Relaxed structures: amorphous La50Nb38Zr12 oxide

A learned potential made each cell by melting and quenching, and DFT then relaxed it at 0 K.

A cell of the glass, with its volume free (La17Nb13O66Zr4), relaxed in r2SCAN+rVV10:
100
Lattice="11.3352 0 0 0 11.3352 0 0 0 11.3352" pbc="T T T"
Nb 2.118 0.244 0.037
O 4.744 3.728 0.057
Nb 11.107 5.796 0.144
La 10.192 2.036 0.225
O 9.742 8.598 0.299
O 4.374 7.583 0.374
O 0.637 10.209 0.376
La 4.953 9.949 0.626
O 7.683 2.436 0.712
O 0.97 7.162 0.707
O 6.485 5.916 0.965
O 6.935 8.625 1.001
O 1.114 4.595 1.096
O 9.662 5.823 1.243
O 1.566 1.893 1.446
La 8.539 10.161 1.74
O 2.932 10.995 1.721
O 6.339 0.208 1.846
Nb 6.852 1.916 2.275
Zr 5.945 7.377 2.328
O 10.362 3.075 2.435
O 10.24 0.467 2.459
Nb 0.972 3.373 2.589
O 4.436 6.036 2.68
La 2.151 6.397 2.822
O 4.862 8.992 2.847
O 5.382 2.801 2.942
La 0.799 10.011 2.959
O 2.721 3.826 3.193
O 10.001 8.893 3.268
La 3.474 1.377 3.49
La 9.348 5.186 3.53
O 8.165 1.847 3.587
O 0.384 4.989 3.713
O 7.458 7.262 3.711
O 2.271 8.352 4.026
Nb 10.244 1.408 4.125
O 7.783 10.158 4.114
O 0.758 2.125 4.184
La 4.743 4.629 4.5
O 2.432 10.932 4.459
Nb 8.732 8.41 4.603
O 7.263 4.458 4.716
Zr 4.02 9.51 4.659
O 5.201 11.142 4.756
O 11.004 11.144 4.821
O 9.771 3.324 5.025
O 9.732 6.91 5.168
O 3.49 2.828 5.425
O 2.518 5.813 5.419
O 4.597 7.614 5.538
Nb 7.916 3.006 5.714
Zr 7.055 11.165 5.726
O 8.966 1.082 5.791
O 6.464 1.833 5.819
La 0.876 3.985 6.007
Nb 2.696 7.475 6.359
O 8.473 9.003 6.389
O 0.973 8.188 6.569
La 1.233 10.917 6.599
O 3.22 9.543 6.659
O 11.241 1.85 6.931
O 5.089 4.432 6.897
O 6.06 10.05 7.181
O 2.903 1.094 7.327
Nb 3.943 2.892 7.265
O 10.931 5.182 7.422
O 8.183 3.475 7.481
La 6.001 6.608 7.492
La 10.225 7.547 7.56
O 7.99 0.177 7.818
Nb 9.765 1.109 7.81
O 3.342 7.025 8.03
O 2.528 3.731 8.097
O 8.294 6.19 8.168
O 5.151 2.017 8.442
O 10.676 10.958 8.376
La 4.253 11.103 8.482
Nb 7.283 9.88 8.73
Zr 9.596 4.518 8.812
O 6.374 8.238 9.114
O 9.481 2.286 9.249
O 8.93 9.039 9.219
O 0.375 8.732 9.315
O 5.763 5.573 9.68
O 10.331 6.421 9.865
La 6.632 3.073 9.953
O 6.315 10.83 9.997
La 2.371 7.814 10.136
O 8.289 4.545 10.33
O 3.06 10.069 10.332
O 0.869 1.29 10.406
O 11.157 4.094 10.361
Nb 10.525 9.732 10.426
La 2.293 3.359 10.475
La 7.968 6.937 10.634
O 3.556 1.209 10.669
O 2.972 5.592 10.651
O 9.419 11.221 11.027
Nb 4.811 5.607 11.268

A cell of the glass, with its volume free (La17Nb13O66Zr4), relaxed in r2SCAN+rVV10:
100
Lattice="11.4347 0 0 0 11.4347 0 0 0 11.4347" pbc="T T T"
O 8.25 6.473 0.194
La 6.091 7.978 0.332
O 9.282 0.515 0.446
O 3.226 10.386 0.404
Nb 7.385 4.84 0.472
La 1.873 8.521 0.511
O 0.174 1.785 0.778
Zr 7.469 11.084 0.773
O 1.989 4.296 0.936
O 10.92 7.488 1.069
La 2.498 1.992 1.244
Nb 0.515 5.424 1.214
O 3.982 7.702 1.244
O 0.137 10.338 1.222
O 4.817 3.109 1.288
O 8.552 9.324 1.342
O 6.025 9.931 1.53
O 6.246 5.923 1.829
La 9.569 2.428 1.936
O 7.542 3.716 2.053
O 10.606 4.584 2.081
La 3.913 5.506 2.152
O 1.635 6.542 2.256
Nb 9.778 8.361 2.26
O 7.42 1.068 2.433
Nb 5.933 2.25 2.654
La 4.065 10.065 2.651
O 2.117 0.361 2.869
O 4.609 1.014 3.008
O 1.777 9.191 2.967
O 10.64 0.739 3.282
Nb 0.588 10.816 3.33
O 2.329 3.048 3.498
O 8.912 7.273 3.462
O 10.564 9.357 3.643
La 7.648 5.264 3.955
O 5.882 3.347 4.108
O 4.638 8.025 4.155
O 3.272 5.435 4.413
O 9.214 3.54 4.604
La 2.006 7.406 4.608
O 5.998 10.379 4.915
Nb 2.02 4.056 5.019
La 3.037 1.051 5.139
O 0.679 5.449 5.095
O 0.865 11.092 5.149
O 3.322 10.126 5.326
La 9.91 1.429 5.459
Nb 5.01 8.974 5.659
O 8.456 10.876 5.697
O 0.69 2.75 5.812
O 6.306 5.499 5.775
La 9.595 8.677 5.752
O 5.236 1.207 5.946
O 0.508 8.464 6.119
O 3.229 3.253 6.265
O 8.698 6.546 6.267
Nb 6.781 0.172 6.411
La 10.302 4.747 6.424
O 7.611 1.87 6.591
La 5.515 3.459 6.616
O 3.463 8.206 6.724
O 6.465 8.206 6.754
Zr 1.819 9.81 6.902
Nb 7.06 6.211 7.436
O 11.119 10.833 7.416
O 2.467 0.262 7.498
O 10.134 2.687 7.549
O 5.599 10.542 7.61
O 2.27 6 7.666
O 7.793 4.578 7.955
O 5.201 6.019 8.106
O 9.039 8.948 8.106
La 0.843 1.792 8.248
O 7.969 11.308 8.331
O 10.975 6.125 8.37
Zr 3.691 7.308 8.554
Zr 6.872 9.272 8.663
Nb 9.816 10.632 8.693
O 2.312 9.18 8.805
O 5.864 2.546 8.878
La 8.374 2.408 8.968
Nb 1.21 5.572 9.139
O 7.455 7.261 9.091
O 1.387 3.77 9.223
O 5.033 8.625 9.546
O 10.267 0.909 9.55
La 3.616 10.922 9.634
La 9.729 7.35 10.026
O 1.3 0.299 10.249
O 2.491 6.697 10.157
O 10.528 9.744 10.2
O 3.619 1.934 10.471
O 7.298 9.866 10.53
Nb 5.301 2.639 10.632
O 5.868 4.556 10.808
O 0.037 5.762 10.836
O 8.568 3.617 11.088
Nb 11.182 0.185 11.324
O 6.354 1.237 11.266

A cell of the glass, with its volume free (La17Nb13O66Zr4), relaxed in r2SCAN+rVV10:
100
Lattice="11.3031 0 0 0 11.3031 0 0 0 11.3031" pbc="T T T"
La 0.49 0.741 0.044
Zr 7.727 0.877 0.007
O 2.029 7.516 0.093
O 7.791 8.083 0.251
O 5.512 1.642 0.372
O 7.75 3.014 0.398
O 5.147 4.583 0.672
La 4.64 10.881 0.817
La 3.94 6.533 1.04
O 9.886 1.575 1.311
Nb 9.31 3.359 1.407
O 2.095 4.857 1.444
O 2.233 10.865 1.604
O 9.66 9.314 1.701
O 7.461 0.058 1.775
O 1.347 2.135 1.829
O 8.627 5.414 1.83
La 0.859 8.638 1.831
La 5.864 3.036 2.218
La 7.263 8.773 2.453
O 10.791 3.945 2.75
O 4.311 1.113 2.782
Nb 1.399 3.88 2.834
O 5.635 6.919 2.843
O 8.22 3.029 3.048
O 0.024 6.582 3.032
O 2.569 7.571 2.983
Nb 2.152 0.804 3.104
Nb 9.649 5.861 3.349
La 9.248 0.644 3.532
O 5.393 9.909 3.605
O 0.499 0.216 3.723
O 4.534 4.375 3.845
O 8.754 7.441 3.868
O 2.396 2.576 3.952
O 8.214 9.956 4.224
O 6.596 1.481 4.27
Nb 5.152 0.244 4.373
Nb 5.288 6.049 4.449
O 11.223 8.771 4.4
O 1.486 4.823 4.49
O 3.075 0.047 4.687
Zr 1.661 6.985 4.66
O 9.369 4.872 4.873
O 6.775 4.974 5.022
Nb 9.524 8.932 5.12
Zr 7.806 3.16 5.192
O 9.486 2.081 5.325
O 3.615 6.456 5.378
O 6.088 7.358 5.708
O 2.098 8.561 5.807
La 3.545 3.312 5.925
O 9.98 10.583 6.003
La 1.123 10.666 6.043
O 0.046 6.467 6.164
O 5.166 11.257 6.244
La 11.014 3.875 6.318
La 4.343 8.833 6.268
O 1.246 2.023 6.551
O 6.345 2.627 6.581
O 9.095 7.962 6.685
O 8.512 3.838 7.107
O 2.145 4.663 7.145
La 7.418 6.105 7.163
O 4.795 4.972 7.507
O 2.895 10.451 7.591
Nb 10.834 7.247 7.765
O 3.409 2.033 8.082
Nb 3.282 5.83 8.103
O 11.269 9.098 8.051
O 3.635 7.667 8.198
Nb 7.266 2.784 8.269
La 9.477 10.902 8.313
Zr 4.479 0.164 8.363
O 5.611 9.607 8.397
Nb 1.429 2.135 8.51
O 0.221 3.541 8.617
O 9.597 6.105 8.588
O 1.131 6.742 8.694
O 0.432 0.56 8.877
O 5.846 1.649 8.98
O 8.502 1.592 9.067
O 6.698 7.043 9.235
O 6.874 4.279 9.276
O 8.515 9.071 9.405
La 2.047 9.033 9.46
O 3.18 5.269 9.892
Nb 6.474 8.803 9.901
O 3.546 10.996 10.103
La 4.464 3.211 10.216
O 2.008 2.427 10.341
La 0.791 5.406 10.621
O 6.623 10.68 10.579
La 8.235 5.824 10.706
O 9.443 11.061 10.762
O 10.364 7.286 11.002
O 0.261 9.679 11.025
Nb 9.602 9.036 11.145
O 10.146 4.266 11.277
O 5.148 8.537 11.284

A cell of the glass, with its volume free (La17Nb13O66Zr4), relaxed in r2SCAN+rVV10:
100
Lattice="11.4136 0 0 0 11.4136 0 0 0 11.4136" pbc="T T T"
O 7.978 8.987 0.102
O 1.868 1.785 0.339
O 5.497 6.295 0.282
O 0.108 4.307 0.533
O 9.979 11.008 0.452
Nb 10.236 2.777 0.718
O 2.93 5.537 0.713
Zr 4.154 9.924 0.775
O 4.876 3.002 0.919
O 8.55 1.992 1.199
O 5.836 8.688 1.344
O 8.31 6.839 1.595
O 0.18 6.795 1.736
O 2.971 8.54 1.695
O 3.583 0.281 1.889
O 9.295 4.272 1.89
O 1 10.661 1.855
O 11.244 1.875 2.027
Zr 1.438 5.123 2.047
Nb 1.836 0.97 2.058
Nb 7.889 8.662 2.161
O 7.783 10.638 2.329
La 4.592 6.837 2.446
O 2.516 3.22 2.714
O 9.683 8.778 2.744
Nb 4.486 3.013 2.769
Zr 1.289 8.327 2.766
La 10.115 11.163 2.776
O 6.578 2.568 2.93
Nb 8.321 3.081 3.102
O 2.335 6.519 3.305
O 4.989 4.609 3.514
La 9.792 6.227 3.569
O 0.16 4.617 3.653
O 6.968 7.88 3.657
O 1.554 0.986 3.949
O 8.964 1.596 4.029
O 5.136 9.964 3.994
La 6.598 0.367 4.088
O 4.494 1.642 4.087
O 8.142 4.487 4.345
O 2.209 9.154 4.349
O 0.186 7.593 4.444
O 4.744 6.977 4.804
La 1.02 3.021 4.989
La 3.264 11.026 5.033
O 10.444 10.238 5.079
Nb 5.956 8.671 5.283
La 6.286 5.19 5.686
O 9.286 7.252 5.678
O 7.298 9.908 5.655
La 2.661 7.275 5.757
Nb 10.604 8.541 5.876
O 7.025 1.148 6.249
O 11.313 1.417 6.299
O 2.966 4.653 6.371
O 4.404 9.141 6.38
O 6.562 7.269 6.534
O 2.606 1.881 6.55
La 9.223 0.08 6.804
O 5.537 3.271 7.047
O 0.639 7.854 7.054
O 2.149 10.559 7.139
Nb 3.696 3.242 7.314
O 9.703 9.205 7.442
Nb 1.072 0.595 7.563
O 8.162 5.06 7.578
O 8.596 2.292 8.031
O 11.107 3.868 7.975
La 8.25 7.509 8.04
Nb 6.498 1.384 8.058
O 4.734 0.718 8.214
O 11.047 11.217 8.438
Nb 9.32 3.91 8.467
O 2.791 7.645 8.594
La 4.161 9.657 8.667
O 7.507 11.376 8.684
Nb 0.773 7.407 8.952
O 3.341 3.345 9.116
O 10.436 6.579 9.063
O 1.727 1.295 9.154
O 6.411 8.677 9.205
O 4.904 5.459 9.308
O 6.349 2.294 9.79
O 1.54 5.873 9.834
La 1.107 3.536 9.896
Zr 3.588 6.422 10.321
O 7.695 6.569 10.26
O 0.499 8.635 10.253
O 9.08 4.165 10.37
O 10.685 2.036 10.513
La 4.057 1.436 10.625
La 6.486 4.441 10.712
O 4.388 8.326 10.687
O 2.985 10.617 10.668
La 0.476 11.037 10.686
Nb 6.454 7.907 10.909
La 7.859 0.051 11.147
O 5.562 11.11 11.283
La 9.913 6.319 11.394

A cell of the glass, with its volume free (La17Nb13O66Zr4), relaxed in r2SCAN+rVV10:
100
Lattice="11.2671 0 0 0 11.2671 0 0 0 11.2671" pbc="T T T"
O 8.44 0.982 0.199
Nb 5.833 4.924 0.249
O 7.003 6.633 0.345
O 4.07 10.306 0.339
O 11.031 2.316 0.382
O 10.048 10.193 0.384
O 1.462 0.387 0.462
La 10.882 8.104 0.829
O 6.502 10.153 0.919
O 2.517 2.991 1.134
La 9.093 3.234 1.227
Nb 8.34 10.635 1.206
La 4.601 1.58 1.402
O 9.476 5.686 1.52
O 4.524 5.367 1.563
La 2.204 5.462 1.565
Nb 1.068 1.836 1.66
O 8.656 8.487 1.795
O 6.898 2.182 2.037
Nb 7.831 6.798 2.066
O 2.97 7.783 2.183
O 6.905 4.881 2.388
O 0.213 3.85 2.534
La 4.764 9.224 2.597
O 0.761 9.226 2.724
O 0.397 6.728 2.77
O 11.035 0.909 2.879
O 6.304 7.449 2.964
O 8.262 11.112 2.973
O 2.284 1.075 3.088
Nb 10.515 5.319 3.332
O 4.856 3.12 3.363
O 5.097 0.278 3.476
Nb 6.793 3.262 3.536
O 8.891 3.522 3.704
La 4.854 5.764 3.918
O 8.86 6.44 3.905
Nb 1.986 7.884 3.906
Nb 0.792 10.72 3.882
O 2.442 5.862 3.96
O 2.455 9.877 4.429
La 9.457 1.136 4.735
O 3.858 7.826 4.71
O 6.229 9.41 4.679
O 10.465 10.115 4.66
O 7.058 1.819 4.863
La 3.411 1.998 4.955
Nb 6.276 11.245 4.955
O 10.967 5.168 5.096
O 6.535 4.538 5.224
La 8.634 8.509 5.407
O 0.731 0.629 5.6
O 1.04 7.704 5.551
O 3.975 4.205 5.672
O 1.522 3.231 5.901
O 7.978 10.936 5.968
La 8.829 4.687 6.119
O 5.01 0.129 6.334
La 1.915 5.52 6.263
O 10.177 2.529 6.545
La 4.57 8.795 6.686
Nb 0.663 2.003 6.925
O 8.734 6.793 6.923
Zr 5.376 4.488 7.118
O 2.785 1.304 7.228
O 5.243 6.518 7.297
O 6.804 8.874 7.313
O 9.633 9.392 7.65
O 7.296 4.324 7.835
O 5.154 2.557 8.035
O 2.735 7.531 7.962
O 0.302 5.531 8.077
Zr 7.998 10.424 8.082
O 3.447 4.821 8.206
La 0.353 8.426 8.216
Nb 4.242 0.862 8.292
O 8.82 0.923 8.583
O 0.781 2.384 8.787
O 3.884 10.203 8.805
La 7.435 7.066 8.866
O 0.952 10.649 8.886
O 6.122 0.222 9.063
Nb 3.907 6.548 9.096
La 7.305 2.533 9.342
O 5.098 8.016 9.64
O 9.502 3.84 9.657
Nb 10.677 5.246 9.672
O 5.602 5.448 9.676
O 7.614 9.376 9.846
O 3.424 1.219 9.936
La 2.58 3.466 9.916
O 9.985 6.997 9.915
La 10.591 0.709 10.057
Zr 5.647 9.853 10.267
Zr 2.341 10.345 10.37
O 1.355 8.627 10.55
O 3.059 5.926 10.581
O 0.677 4.932 10.967
O 4.946 3.241 11.071
O 7.422 3.967 11.188

A cell of the glass, with its volume free (La17Nb13O66Zr4), relaxed in r2SCAN+rVV10:
100
Lattice="11.4928 0 0 0 11.4928 0 0 0 11.4928" pbc="T T T"
La 6.697 7.257 0.046
O 1.737 1.959 0.064
O 2.44 9.29 0.339
O 3.715 0.095 0.439
O 10.132 7.018 0.363
O 8.046 9.049 0.892
Nb 9.898 8.732 0.969
Nb 10.544 1.104 1.349
O 7.19 2.74 1.301
O 11.137 2.928 1.294
O 4.822 8.274 1.264
Zr 3.277 2.101 1.418
O 0.323 11.296 1.372
Nb 3.942 9.916 1.472
O 8.781 0.461 1.595
La 9.435 4.789 1.553
Nb 6.787 0.714 1.74
La 3.809 5.925 1.943
O 2.755 3.911 2.124
O 5.134 1.837 2.341
O 5.617 10.774 2.295
O 6.037 5.024 2.552
O 10.922 8.93 2.582
O 11.36 5.294 2.72
O 8.759 6.613 2.912
O 2.425 1.313 3.144
O 3.077 10.029 3.091
O 10.885 1.245 3.342
Zr 6.542 3.341 3.526
La 0.917 3.487 3.5
O 8.565 3.493 3.45
O 7.103 1.227 3.712
La 0.809 10.775 3.746
La 10.757 7.001 4.021
O 4.515 6.842 4.131
La 4.464 0.466 4.295
La 6.942 6.554 4.429
O 1.823 6.075 4.509
O 4.64 3.051 4.717
La 9.214 1.851 4.923
O 10.801 3.946 5.296
O 6.854 4.438 5.322
O 8.779 7.765 5.351
O 11.061 9.291 5.413
Nb 3.262 6.631 5.476
O 8.747 10.988 5.782
O 5.714 10.685 5.909
O 1.77 10.984 5.996
O 2.837 8.242 6.272
Nb 9.335 9.185 6.34
O 3.645 1.315 6.427
O 1.802 3.124 6.432
Nb 3.823 3.201 6.366
O 11.142 1.529 6.645
O 7.205 1.688 6.561
O 3.594 5.193 6.67
O 5.861 7.489 6.722
Nb 7.127 11.364 6.927
Nb 11.34 3.756 7.051
Zr 1.672 1.036 7.251
La 0.945 9.17 7.454
O 7.69 9.337 7.516
La 7.287 3.938 7.649
O 0.103 5.449 7.629
O 8.415 6.086 7.637
O 9.606 3.187 7.818
O 10.23 8.571 7.849
La 4.578 9.293 7.763
O 4.802 3.229 7.964
Nb 7.035 7.239 8.222
O 8.662 0.231 8.464
O 6.044 11.179 8.533
O 0.295 11.306 8.471
Zr 10.315 1.253 8.627
O 0.492 2.66 8.821
O 6.139 5.749 8.921
O 3.459 7.249 8.904
O 2.742 0.963 8.955
O 2.682 9.693 9.17
La 3.832 5.089 9.504
La 10.238 6.476 9.457
O 5.949 8.504 9.527
O 0.713 7.822 9.645
La 4.862 1.264 9.773
O 8.288 7.719 9.761
O 6.752 2.983 9.873
La 7.922 10.143 10.032
Nb 2.411 7.993 10.3
O 1.744 4.453 10.352
La 1.431 11.251 10.649
O 10.648 1.314 10.743
Nb 0.465 3.262 10.715
O 10.472 4.391 10.69
O 10.304 9.814 11.038
O 6.593 0.287 11.415
O 4.549 2.945 11.385
O 7.752 5.161 11.382
O 2.783 6.575 11.426
Nb 6.395 3.845 11.461
O 5.165 5.413 11.478
